Relaxed structures: MnIr4

Films of MnIr4 with (001) faces were cut to different thicknesses. Each has the bulk's composition, and bare surfaces. The in-plane lattice was held at the bulk's, and all atoms relaxed.

The (001) surface of MnIr4 (I4/m), 3.8 Å film, spin-polarized, not the ground state, relaxed in r2SCAN:
10
Lattice="6.0463 0 0 0 6.0463 0 0 0 14.8882" pbc="T T F"
Mn 3.023 3.023 6.199
Ir 1.727 0.534 6.64
Ir 5.512 1.727 6.64
Ir 0.534 4.319 6.64
Ir 4.319 5.512 6.64
Ir 3.557 1.296 8.248
Ir 1.296 2.489 8.248
Ir 4.75 3.557 8.248
Ir 2.489 4.75 8.248
Mn 0 0 8.689

The (001) surface of MnIr4 (I4/m), 3.8 Å film, spin-polarized, not the ground state, relaxed in PBEsol:
10
Lattice="5.9832 0 0 0 5.9832 0 0 0 14.8882" pbc="T T F"
Mn 2.992 2.992 6.486
Ir 1.748 0.534 6.602
Ir 5.449 1.748 6.602
Ir 0.534 4.235 6.602
Ir 4.235 5.449 6.602
Ir 3.525 1.243 8.286
Ir 1.243 2.458 8.286
Ir 4.74 3.525 8.286
Ir 2.458 4.74 8.286
Mn 0 0 8.402

The (001) surface of MnIr4 (I4/m), 5.7 Å film, spin-polarized, not the ground state, relaxed in r2SCAN:
15
Lattice="6.0463 0 0 0 6.0463 0 0 0 16.7764" pbc="T T F"
Mn 3.023 3.023 6.379
Ir 1.782 0.562 6.575
Ir 5.484 1.782 6.575
Ir 0.562 4.264 6.575
Ir 4.264 5.484 6.575
Mn 0 0 8.388
Ir 3.607 1.22 8.388
Ir 1.22 2.44 8.388
Ir 4.827 3.607 8.388
Ir 2.44 4.827 8.388
Ir 1.782 0.562 10.201
Ir 5.484 1.782 10.201
Ir 0.562 4.264 10.201
Ir 4.264 5.484 10.201
Mn 3.023 3.023 10.397

The (001) surface of MnIr4 (I4/m), 5.7 Å film, spin-polarized, not the ground state, relaxed in PBEsol:
15
Lattice="5.9832 0 0 0 5.9832 0 0 0 16.7764" pbc="T T F"
Mn 2.992 2.992 6.509
Ir 1.758 0.571 6.587
Ir 5.412 1.758 6.587
Ir 0.571 4.225 6.587
Ir 4.225 5.412 6.587
Mn 0 0 8.388
Ir 3.578 1.216 8.388
Ir 1.216 2.405 8.388
Ir 4.767 3.578 8.388
Ir 2.405 4.767 8.388
Ir 1.758 0.571 10.19
Ir 5.412 1.758 10.19
Ir 0.571 4.225 10.19
Ir 4.225 5.412 10.19
Mn 2.992 2.992 10.268

The (001) surface of MnIr4 (I4/m), 7.6 Å film, spin-polarized, not the ground state, relaxed in r2SCAN:
20
Lattice="6.0463 0 0 0 6.0463 0 0 0 18.6646" pbc="T T F"
Mn 3.023 3.023 6.295
Ir 1.778 0.574 6.566
Ir 5.472 1.778 6.566
Ir 0.574 4.268 6.566
Ir 4.268 5.472 6.566
Mn 0 0 8.408
Ir 3.619 1.206 8.356
Ir 1.206 2.427 8.356
Ir 4.84 3.619 8.356
Ir 2.427 4.84 8.356
Ir 1.817 0.596 10.308
Ir 5.451 1.817 10.308
Mn 3.023 3.023 10.257
Ir 0.596 4.229 10.308
Ir 4.229 5.451 10.308
Ir 3.598 1.245 12.099
Ir 1.245 2.449 12.099
Ir 4.801 3.598 12.099
Ir 2.449 4.801 12.099
Mn 0 0 12.369

The (001) surface of MnIr4 (I4/m), 7.6 Å film, spin-polarized, not the ground state, relaxed in PBEsol:
20
Lattice="5.9832 0 0 0 5.9832 0 0 0 18.6646" pbc="T T F"
Mn 2.992 2.992 6.45
Ir 1.763 0.575 6.585
Ir 5.408 1.763 6.585
Ir 0.575 4.22 6.585
Ir 4.22 5.408 6.585
Mn 0 0 8.368
Ir 3.593 1.215 8.377
Ir 1.215 2.39 8.377
Ir 4.768 3.593 8.377
Ir 2.39 4.768 8.377
Ir 1.777 0.601 10.288
Ir 5.382 1.777 10.288
Mn 2.992 2.992 10.297
Ir 0.601 4.207 10.288
Ir 4.207 5.382 10.288
Ir 3.567 1.228 12.08
Ir 1.228 2.416 12.08
Ir 4.755 3.567 12.08
Ir 2.416 4.755 12.08
Mn 0 0 12.215
